Relaxed structures from a DFT study of a free-standing (111) film of 5 cation layers cut from cubic (fluorite, Fm-3m) CeO2; with 1 × (O replaced by 2 F) on each face per 51 Å² cell

They can include metastable forms, forms that only their symmetry keeps from distorting, and reference structures, such as a clean host or a free molecule. Many lattices were held, and may come from another functional. Learned potentials proposed many of the starting structures, and made any amorphous part.

A film (20 Ce, 4 F and 38 O atoms), relaxed in r2SCAN+rVV10:
62
Lattice="7.6747 0 0 3.8374 6.6465 0 0 0 30.9" pbc="T T F"
F 1.905 1.121 6.991
F 5.743 3.339 8.224
O 9.58 3.482 8.524
O 7.787 6.591 8.525
O 11.375 6.591 8.525
Ce 1.906 1.124 9.044
Ce 5.743 1.047 9.238
Ce 3.758 4.485 9.238
Ce 7.728 4.486 9.238
O 3.886 2.268 9.929
O 7.6 2.267 9.929
O 5.743 5.484 9.929
O 9.581 5.555 10.104
O 1.906 1.124 11.48
O 5.743 1.125 11.539
O 3.826 4.446 11.539
O 7.661 4.447 11.539
Ce 3.82 2.229 12.298
Ce 7.666 2.229 12.298
Ce 5.743 5.56 12.298
Ce 9.581 5.555 12.364
O 3.817 0.021 13.101
O 7.67 0.021 13.101
O 5.744 3.34 13.09
O 9.581 3.331 13.101
O 3.825 2.232 14.663
O 7.662 2.232 14.663
O 5.743 5.555 14.663
O 9.581 5.556 14.678
Ce 3.825 0.016 15.45
Ce 7.662 0.017 15.45
Ce 5.743 3.34 15.45
Ce 9.581 3.34 15.45
O 1.906 1.125 16.222
O 5.743 1.125 16.237
O 3.825 4.447 16.236
O 7.662 4.447 16.236
O 3.833 0.012 17.799
O 7.655 0.012 17.799
O 5.743 3.34 17.811
O 9.581 3.349 17.799
Ce 1.906 1.124 18.535
Ce 5.743 1.119 18.602
Ce 3.821 4.45 18.602
Ce 7.666 4.45 18.602
O 3.826 2.233 19.361
O 7.661 2.233 19.36
O 5.744 5.554 19.361
O 9.581 5.556 19.42
O 1.906 1.125 20.796
O 5.744 1.196 20.972
O 3.887 4.412 20.971
O 7.601 4.412 20.971
Ce 3.758 2.194 21.662
Ce 7.729 2.193 21.662
Ce 5.744 5.632 21.661
Ce 9.581 5.556 21.856
O 0.112 0.088 22.375
O 3.701 0.088 22.375
O 1.907 3.197 22.376
F 5.744 3.34 22.676
F 9.582 5.557 23.909

A film (20 Ce, 4 F and 38 O atoms), relaxed in r2SCAN+rVV10:
62
Lattice="7.6747 0 0 3.8374 6.6465 0 0 0 30.9" pbc="T T F"
F 1.905 1.095 6.997
F 11.372 6.56 8.257
O 5.741 3.309 8.488
O 9.613 3.452 8.531
O 7.8 6.591 8.53
Ce 1.978 1.137 9.052
Ce 5.711 1.138 9.236
Ce 3.846 4.369 9.236
Ce 7.695 4.438 9.197
O 7.692 2.123 9.922
O 5.689 5.592 9.922
O 3.825 2.203 9.973
O 9.69 5.59 10.057
O 5.746 1.15 11.531
O 3.873 4.393 11.531
O 7.667 4.421 11.454
O 1.942 1.116 11.561
Ce 3.836 2.209 12.336
Ce 7.695 2.207 12.294
Ce 9.61 5.543 12.312
Ce 5.763 5.553 12.294
O 5.787 3.336 13.108
O 9.587 3.346 13.094
O 3.837 6.641 13.073
O 7.695 6.621 13.094
O 3.842 2.213 14.657
O 7.693 2.204 14.657
O 9.61 5.544 14.671
O 5.76 5.553 14.657
Ce 1.926 3.332 15.444
Ce 5.771 3.327 15.446
Ce 3.844 6.645 15.442
Ce 7.69 6.64 15.444
O 1.932 1.111 16.222
O 5.765 1.113 16.231
O 3.85 4.428 16.23
O 7.683 4.431 16.225
O 1.927 3.338 17.793
O 5.77 3.326 17.805
O 3.838 6.641 17.792
O 7.696 6.638 17.793
Ce 1.93 1.109 18.526
Ce 5.767 1.104 18.596
Ce 3.844 4.435 18.596
Ce 7.69 4.435 18.6
O 3.849 2.217 19.351
O 7.685 2.217 19.354
O 5.767 5.539 19.354
O 9.605 5.54 19.417
O 1.93 1.109 20.789
O 5.767 1.18 20.965
O 3.91 4.396 20.965
O 7.624 4.396 20.965
Ce 3.781 2.178 21.655
Ce 7.753 2.178 21.656
Ce 5.767 5.617 21.656
Ce 9.605 5.54 21.851
O 0.136 0.073 22.37
O 3.723 0.073 22.37
O 1.93 3.18 22.37
F 5.766 3.324 22.67
F 9.605 5.542 23.903

A film (20 Ce, 4 F and 38 O atoms), relaxed in r2SCAN+rVV10:
62
Lattice="7.6747 0 0 3.8374 6.6465 0 0 0 30.9" pbc="T T F"
F 1.917 1.129 7.001
F 9.593 3.494 8.262
O 5.757 3.348 8.496
O 7.782 6.572 8.537
O 11.405 6.571 8.537
Ce 1.919 1.047 9.056
Ce 5.756 1.093 9.205
Ce 3.89 4.461 9.243
Ce 7.622 4.46 9.243
O 3.751 2.252 9.928
O 7.761 2.252 9.928
O 5.756 5.563 9.978
O 9.593 5.434 10.066
O 5.756 1.126 11.46
O 3.885 4.424 11.537
O 7.627 4.424 11.537
O 1.919 1.088 11.568
Ce 3.822 2.208 12.3
Ce 7.69 2.208 12.3
Ce 9.593 5.526 12.321
Ce 5.756 5.55 12.339
O 3.868 0 13.1
O 7.645 0 13.1
O 5.756 3.294 13.115
O 9.593 3.334 13.078
O 3.816 2.211 14.663
O 7.696 2.211 14.663
O 5.756 5.547 14.655
O 9.594 5.523 14.686
Ce 5.756 3.316 15.44
Ce 1.919 3.322 15.46
Ce 7.679 6.642 15.45
Ce 11.508 6.642 15.45
O 1.919 1.092 16.245
O 5.756 1.115 16.214
O 3.859 4.427 16.237
O 7.653 4.427 16.237
O 5.756 3.304 17.822
O 9.594 3.344 17.784
O 7.705 6.638 17.8
O 11.482 6.638 17.8
Ce 1.919 1.088 18.561
Ce 5.756 1.112 18.579
Ce 3.853 4.43 18.6
Ce 7.659 4.43 18.6
O 5.756 5.55 19.332
O 3.79 2.214 19.363
O 7.723 2.213 19.363
O 9.594 5.512 19.441
O 5.756 1.205 20.835
O 1.919 1.075 20.922
O 3.924 4.386 20.972
O 7.589 4.386 20.972
Ce 3.785 2.178 21.657
Ce 7.728 2.178 21.658
Ce 9.594 5.546 21.695
Ce 5.756 5.591 21.844
O 3.945 0.066 22.363
O 7.568 0.066 22.363
O 1.919 3.289 22.403
F 5.756 3.145 22.638
F 5.757 5.51 23.899
